Relaxed structures from a DFT study of Mg in place of Ga paired with Hf in place of Ga at the 180° domain wall on (10-10) in wurtzite GaN

They can include metastable forms and reference structures, such as a clean host or a free molecule. Learned potentials proposed many of the starting structures, and made any amorphous part.

The defect with the wall at one place (Ga106HfMgN108), relaxed in r2SCAN+rVV10:
216
Lattice="10.3488 0 0 0 9.5308 0 0.0003 1.5883 24.8542" pbc="T T T"
N 2.861 2.294 0.969
Ga 4.839 2.294 0.976
N 8.035 2.292 0.964
Ga 10.015 2.293 0.971
N 2.861 5.473 0.969
Ga 4.839 5.473 0.976
N 8.035 5.474 0.964
Ga 10.015 5.473 0.972
N 2.861 8.648 0.97
Ga 4.839 8.648 0.977
N 8.035 8.648 0.967
Ga 10.015 8.648 0.974
Ga 2.232 0.706 1.844
Ga 7.406 0.705 1.84
Ga 2.233 3.883 1.841
Ga 7.405 3.883 1.831
Ga 2.232 7.06 1.844
Ga 7.406 7.061 1.84
N 0.292 0.706 1.859
N 5.466 0.706 1.864
N 0.293 3.883 1.851
N 5.466 3.883 1.86
N 0.292 7.06 1.859
N 5.466 7.06 1.864
N 2.867 0.706 3.69
Ga 4.811 0.706 3.696
N 8.042 0.706 3.685
Ga 9.988 0.707 3.691
N 2.867 3.883 3.686
Ga 4.81 3.883 3.691
N 8.043 3.883 3.67
Ga 9.988 3.883 3.68
N 2.867 7.06 3.69
Ga 4.811 7.06 3.696
N 8.042 7.06 3.685
Ga 9.988 7.059 3.691
N 0.281 2.299 4.591
Ga 2.23 2.296 4.597
N 5.453 2.296 4.604
Ga 7.402 2.301 4.58
N 0.281 5.467 4.591
Ga 2.23 5.47 4.598
N 5.453 5.47 4.604
Ga 7.402 5.465 4.58
N 0.279 8.649 4.599
Ga 2.229 8.648 4.6
N 5.455 8.649 4.608
Ga 7.405 8.648 4.592
N 2.866 2.298 6.435
Ga 4.811 2.3 6.436
N 8.041 2.31 6.411
Ga 9.991 2.305 6.421
N 2.866 5.468 6.435
Ga 4.811 5.466 6.436
N 8.041 5.456 6.411
Ga 9.991 5.461 6.421
N 2.866 8.649 6.438
Ga 4.811 8.649 6.439
N 8.037 8.648 6.439
Ga 9.993 8.649 6.433
N 0.281 0.72 7.32
Ga 2.226 0.71 7.346
Ga 7.396 0.734 7.303
Ga 7.401 3.883 7.346
N 0.281 7.047 7.32
Ga 7.397 7.032 7.303
Ga 2.226 7.057 7.346
N 5.45 0.709 7.358
N 0.276 3.883 7.353
Ga 2.226 3.883 7.357
N 5.453 3.883 7.361
N 5.45 7.058 7.358
N 8.068 0.796 9.133
N 8.069 6.97 9.133
N 2.847 0.711 9.188
Ga 4.78 0.729 9.188
Ga 10.044 0.731 9.165
N 2.866 3.883 9.19
Ga 4.81 3.883 9.199
N 8.044 3.883 9.179
Ga 9.998 3.883 9.197
Ga 4.78 7.037 9.188
Ga 10.045 7.035 9.165
N 2.847 7.055 9.188
N 0.246 8.648 10.027
N 0.281 2.304 10.116
Ga 2.223 2.302 10.118
N 5.451 2.294 10.117
Ga 7.395 2.336 10.114
Ga 7.395 5.43 10.114
N 0.281 5.462 10.116
Ga 2.224 5.464 10.118
N 5.451 5.472 10.117
Ga 2.186 8.648 10.104
N 5.399 8.649 10.116
Hf 7.449 8.648 10.108
N 2.883 2.301 11.943
N 8.044 2.294 11.942
N 2.883 5.465 11.943
N 8.044 5.472 11.942
N 2.842 8.649 11.947
Ga 4.813 2.298 11.976
Ga 9.999 2.292 11.98
Ga 4.813 5.468 11.976
Ga 9.999 5.474 11.98
Ga 4.775 8.648 12.007
N 7.996 8.649 12.03
Mg 10.045 8.648 12.008
N 0.262 3.883 12.845
Ga 2.238 3.883 12.837
N 5.452 3.883 12.849
Ga 7.43 3.883 12.845
N 0.291 6.979 12.9
Ga 2.225 7.043 12.85
Ga 7.423 7.04 12.883
N 5.432 7.056 12.858
N 5.432 10.241 12.858
N 0.291 10.318 12.9
Ga 2.225 10.254 12.85
Ga 7.423 10.257 12.883
Ga 0.336 3.883 14.79
N 2.318 3.883 14.779
Ga 5.518 3.883 14.796
N 7.498 3.883 14.784
Ga 0.348 7.043 14.802
N 2.34 7.063 14.799
Ga 5.502 7.057 14.807
N 7.484 7.052 14.807
N 2.34 10.234 14.799
Ga 5.502 10.24 14.807
N 7.484 10.245 14.807
Ga 0.348 10.254 14.801
Ga 2.946 2.297 15.666
N 4.888 2.302 15.686
Ga 8.127 2.3 15.677
N 10.062 2.305 15.701
Ga 2.946 5.469 15.666
N 4.888 5.464 15.686
Ga 8.127 5.466 15.677
N 10.062 5.461 15.701
Ga 2.951 8.648 15.673
N 4.893 8.648 15.689
Ga 8.13 8.649 15.666
N 10.068 8.649 15.682
Ga 0.368 2.299 17.525
N 2.313 2.297 17.513
Ga 5.541 2.297 17.52
N 7.485 2.297 17.516
Ga 0.368 5.467 17.526
N 2.313 5.469 17.513
Ga 5.541 5.469 17.52
N 7.485 5.468 17.517
Ga 0.367 8.648 17.514
N 2.312 8.648 17.517
Ga 5.545 8.648 17.52
N 7.49 8.648 17.511
Ga 2.95 3.883 18.424
N 4.899 3.883 18.43
Ga 8.126 3.883 18.428
N 10.073 3.883 18.439
Ga 2.949 7.059 18.421
N 4.899 7.059 18.426
Ga 8.126 7.06 18.421
N 10.074 7.06 18.428
Ga 2.949 10.238 18.42
N 4.899 10.237 18.426
Ga 8.126 10.237 18.42
N 10.074 10.237 18.428
Ga 0.364 3.883 20.267
N 2.313 3.883 20.262
Ga 5.537 3.883 20.263
N 7.486 3.883 20.263
Ga 0.363 7.06 20.26
N 2.313 7.059 20.259
Ga 5.537 7.06 20.26
N 7.486 7.06 20.258
Ga 0.363 10.236 20.26
N 2.313 10.238 20.259
Ga 5.537 10.237 20.259
N 7.486 10.237 20.257
Ga 2.955 2.294 21.164
N 4.9 2.294 21.175
Ga 8.13 2.293 21.163
N 10.075 2.293 21.176
Ga 2.955 5.472 21.164
N 4.9 5.472 21.175
Ga 8.13 5.472 21.163
N 10.075 5.473 21.176
Ga 2.955 8.649 21.161
N 4.9 8.649 21.173
Ga 8.13 8.649 21.16
N 10.075 8.649 21.173
Ga 0.363 2.293 23.013
N 2.303 2.294 23.001
Ga 5.537 2.294 23.014
N 7.477 2.293 22.999
Ga 0.364 5.472 23.013
N 2.303 5.472 23.002
Ga 5.537 5.472 23.014
N 7.477 5.472 23
Ga 0.363 8.649 23.011
N 2.303 8.649 23
Ga 5.537 8.649 23.012
N 7.477 8.649 22.997
Ga 2.931 3.883 23.881
N 4.91 3.883 23.892
Ga 8.105 3.882 23.876
N 10.084 3.882 23.889
Ga 2.931 7.061 23.88
N 4.91 7.061 23.892
Ga 8.105 7.061 23.877
N 10.084 7.061 23.889
Ga 2.931 10.236 23.881
N 4.91 10.236 23.893
Ga 8.105 10.236 23.879
N 10.084 10.236 23.892

The defect with the wall at one place (Ga106HfMgN108), relaxed in r2SCAN+rVV10:
216
Lattice="10.3488 0 0 0 9.5308 0 0.0003 1.5883 24.8542" pbc="T T T"
N 2.862 2.294 0.969
Ga 4.839 2.294 0.975
N 8.035 2.292 0.965
Ga 10.015 2.293 0.972
N 2.862 5.473 0.969
Ga 4.839 5.473 0.976
N 8.035 5.474 0.965
Ga 10.015 5.473 0.972
N 2.862 8.648 0.97
Ga 4.84 8.648 0.977
N 8.036 8.648 0.968
Ga 10.015 8.648 0.975
Ga 2.233 0.706 1.844
Ga 7.407 0.705 1.84
Ga 2.233 3.883 1.841
Ga 7.406 3.883 1.831
Ga 2.233 7.06 1.845
Ga 7.407 7.061 1.841
N 0.293 0.706 1.859
N 5.467 0.706 1.863
N 0.294 3.883 1.852
N 5.466 3.883 1.86
N 0.293 7.06 1.86
N 5.467 7.06 1.864
N 2.868 0.706 3.69
Ga 4.812 0.706 3.695
N 8.043 0.706 3.686
Ga 9.989 0.707 3.691
N 2.868 3.883 3.685
Ga 4.811 3.883 3.691
N 8.044 3.883 3.671
Ga 9.989 3.883 3.68
N 2.868 7.06 3.69
Ga 4.812 7.06 3.696
N 8.043 7.06 3.686
Ga 9.989 7.059 3.692
N 0.282 2.299 4.592
Ga 2.231 2.296 4.598
N 5.455 2.296 4.604
Ga 7.403 2.301 4.581
N 0.282 5.467 4.592
Ga 2.231 5.47 4.598
N 5.455 5.47 4.604
Ga 7.403 5.465 4.581
N 0.28 8.649 4.6
Ga 2.23 8.649 4.601
N 5.457 8.649 4.608
Ga 7.406 8.649 4.593
N 2.868 2.298 6.435
Ga 4.812 2.301 6.435
N 8.042 2.31 6.412
Ga 9.993 2.305 6.421
N 2.868 5.468 6.435
Ga 4.812 5.465 6.435
N 8.042 5.456 6.412
Ga 9.993 5.461 6.422
N 2.868 8.649 6.439
Ga 4.813 8.649 6.439
N 8.039 8.648 6.44
Ga 9.994 8.648 6.434
N 0.283 0.72 7.32
Ga 2.228 0.709 7.347
Ga 7.399 0.734 7.306
Ga 7.403 3.883 7.348
N 0.283 7.046 7.32
Ga 7.399 7.032 7.306
Ga 2.228 7.057 7.347
N 5.452 0.709 7.358
N 0.278 3.883 7.354
Ga 2.228 3.883 7.358
N 5.455 3.883 7.36
N 5.452 7.057 7.358
N 8.071 0.797 9.135
N 8.071 6.969 9.135
N 2.848 0.711 9.189
Ga 4.78 0.73 9.185
Ga 10.045 0.731 9.165
N 2.867 3.883 9.19
Ga 4.811 3.883 9.196
N 8.045 3.883 9.181
Ga 9.998 3.883 9.197
Ga 4.78 7.036 9.185
Ga 10.045 7.035 9.164
N 2.848 7.055 9.189
N 0.248 8.648 10.025
N 0.282 2.304 10.117
Ga 2.228 2.302 10.125
N 5.454 2.294 10.116
Ga 7.402 2.336 10.123
Ga 7.402 5.43 10.123
N 0.283 5.462 10.117
Ga 2.228 5.464 10.125
N 5.454 5.472 10.116
Ga 2.191 8.648 10.111
N 5.398 8.649 10.114
Hf 7.45 8.648 10.111
N 2.876 2.302 11.948
N 2.876 5.465 11.948
Ga 4.814 2.299 11.965
N 8.036 2.292 11.951
Ga 10.002 2.289 11.975
Ga 4.814 5.467 11.965
N 8.036 5.473 11.951
Ga 10.002 5.477 11.975
N 2.835 8.649 11.953
Ga 4.777 8.648 11.993
N 7.981 8.649 12.033
Mg 10.05 8.648 11.998
N 0.275 3.883 12.873
Ga 2.216 3.883 12.867
N 5.459 3.883 12.876
Ga 7.404 3.883 12.875
N 0.307 6.979 12.928
Ga 2.209 7.041 12.882
Ga 7.389 7.041 12.912
N 5.439 7.055 12.881
N 5.439 10.242 12.881
N 0.307 10.317 12.928
Ga 2.209 10.256 12.882
Ga 7.389 10.256 12.912
N 2.875 3.883 14.703
Ga 4.815 3.883 14.723
N 8.056 3.883 14.705
Ga 10.002 3.883 14.723
N 8.055 7.05 14.728
Ga 10.006 7.046 14.724
N 2.884 7.058 14.716
Ga 4.815 7.057 14.735
N 2.883 10.238 14.716
Ga 4.815 10.24 14.735
N 8.055 10.247 14.728
Ga 10.006 10.251 14.723
N 0.267 2.306 15.628
Ga 2.242 2.296 15.596
N 5.449 2.299 15.605
Ga 7.43 2.302 15.605
N 0.267 5.46 15.629
Ga 2.243 5.47 15.596
N 5.449 5.467 15.605
Ga 7.43 5.464 15.605
N 0.266 8.648 15.607
Ga 2.244 8.648 15.591
N 5.455 8.648 15.601
Ga 7.435 8.648 15.599
N 2.323 2.296 17.54
Ga 5.514 2.296 17.547
N 7.493 2.297 17.544
N 2.323 5.47 17.541
Ga 5.514 5.47 17.547
N 7.493 5.468 17.544
Ga 0.339 8.648 17.543
N 2.32 8.648 17.536
Ga 5.518 8.648 17.543
N 7.497 8.648 17.54
Ga 0.342 2.299 17.556
Ga 0.342 5.466 17.557
Ga 2.949 3.883 18.415
N 4.889 3.883 18.433
Ga 8.124 3.883 18.42
N 10.062 3.883 18.447
Ga 2.948 7.061 18.41
N 4.889 7.061 18.429
Ga 8.125 7.059 18.413
N 10.064 7.06 18.434
Ga 2.948 10.236 18.41
N 4.889 10.236 18.429
Ga 8.125 10.237 18.413
N 10.064 10.237 18.434
Ga 0.366 3.883 20.275
N 2.312 3.883 20.261
Ga 5.54 3.883 20.268
N 7.485 3.883 20.263
Ga 0.366 7.061 20.267
N 2.312 7.06 20.258
Ga 5.54 7.06 20.265
N 7.486 7.06 20.258
Ga 0.366 10.236 20.267
N 2.312 10.237 20.257
Ga 5.54 10.237 20.265
N 7.486 10.237 20.257
Ga 2.953 2.293 21.16
N 4.899 2.293 21.173
Ga 8.128 2.293 21.161
N 10.074 2.292 21.177
Ga 2.953 5.472 21.16
N 4.899 5.472 21.173
Ga 8.128 5.472 21.161
N 10.074 5.473 21.177
Ga 2.953 8.649 21.159
N 4.899 8.649 21.172
Ga 8.128 8.649 21.159
N 10.073 8.649 21.174
Ga 0.364 2.293 23.015
N 2.303 2.294 23
Ga 5.537 2.294 23.014
N 7.476 2.293 22.999
Ga 0.364 5.472 23.015
N 2.303 5.472 23.001
Ga 5.537 5.472 23.014
N 7.477 5.472 23
Ga 0.363 8.649 23.013
N 2.303 8.649 22.999
Ga 5.537 8.649 23.013
N 7.476 8.649 22.998
Ga 2.93 3.883 23.88
N 4.91 3.883 23.892
Ga 8.105 3.882 23.877
N 10.084 3.882 23.889
Ga 2.93 7.061 23.88
N 4.91 7.061 23.892
Ga 8.105 7.061 23.877
N 10.084 7.061 23.89
Ga 2.93 10.236 23.881
N 4.91 10.236 23.893
Ga 8.105 10.236 23.879
N 10.084 10.236 23.892
